Monoclinic MnPd10 from first principles

The starting structure is a guess, made by putting other elements into another crystal's structure, and relaxing or resizing it with learned potentials.

Method
Structure relaxed by PBEsol in the program VASP. Also run on that structure: r2SCAN (VASP) and MS-B86bl (VASP). Relaxed separately: the machine-learned potential PET-OMat-S.

Computing times, on virtual CPUs of a shared Intel Xeon server
Method | k-points | One run
PBEsol (VASP) | 8×5×8 | not given
r2SCAN (VASP) | 8×5×8 | not given
MS-B86bl (VASP) | 8×5×8 | not given
PET-OMat-S | n/a | under 1 s on 1 CPU
PBEsol+DMFT (w2dynamics) | 10×6×10 | 35 min on 16 CPUs
One run is the wall time to compute the 11-atom cell from scratch, at fixed geometry with those k-points, plus any analysis of its bands, orbitals and charges, which differs between methods. DMFT's k-points and times are for primitive cells, which can have fewer atoms, and one run covers its bands and all the iterations of its loop.

The formation energy's elemental references include antiferromagnetic fcc Mn. MS-B86bl is a meta-GGA “made simple”, meant for molecules on metals. The density of states is a broadened average over interpolated bands, and can be 20% or more from the value at the Fermi level itself. The spins were started parallel, and another order may lie lower.

Structure
The crystal is monoclinic (C2/m). Its primitive cell in POSCAR format:
MnPd10
1.0
0 3.8649 0
-1.6074 0 5.8981
6.9685 -1.9325 -0.002
Mn Pd
1 10
Direct
0 0 0
0.0899 0.4473 0.1799
0.9101 0.5527 0.8201
0.1804 0.909 0.3609
0.8196 0.091 0.6391
0.2745 0.3658 0.549
0.7255 0.6342 0.451
0.3654 0.8229 0.7309
0.6346 0.1771 0.2691
0.4555 0.2708 0.9111
0.5445 0.7292 0.0889

Properties
Property | Method and value
Formation energy (eV/atom) | PBEsol gives −0.075, PET-OMat-S gives −0.099
Spin moment per atom (μB) | PBEsol gives 0.45, r2SCAN gives 0.69, MS-B86bl gives 0.61
Volume per atom (Å³) | PBEsol gives 14.44, PET-OMat-S gives 15.19
Bulk modulus (GPa) | PET-OMat-S gives 134
Density of states within 0.4 eV of E_F (states/eV per atom) | PBEsol gives 1.42, r2SCAN gives 1.09, MS-B86bl gives 1.23

It has no band gap in PBEsol, and the states at the Fermi level are mainly Pd d. Dynamical mean-field theory (PBEsol+DMFT in w2dynamics; U = 6 eV and J = 0.76 eV on Mn d; U = 5.1 eV and J = 0.7 eV on Pd d) describes the paramagnet at 600 K. Such results depend on U and J. The paramagnet is a metal whose carriers scatter off the localised d electrons of Mn, so no mass enhancement is given. It has unscreened d moments of up to 4.1 μB.

Stability
At 0 K, PET-OMat-S finds no imaginary vibration in a supercell of 44 atoms.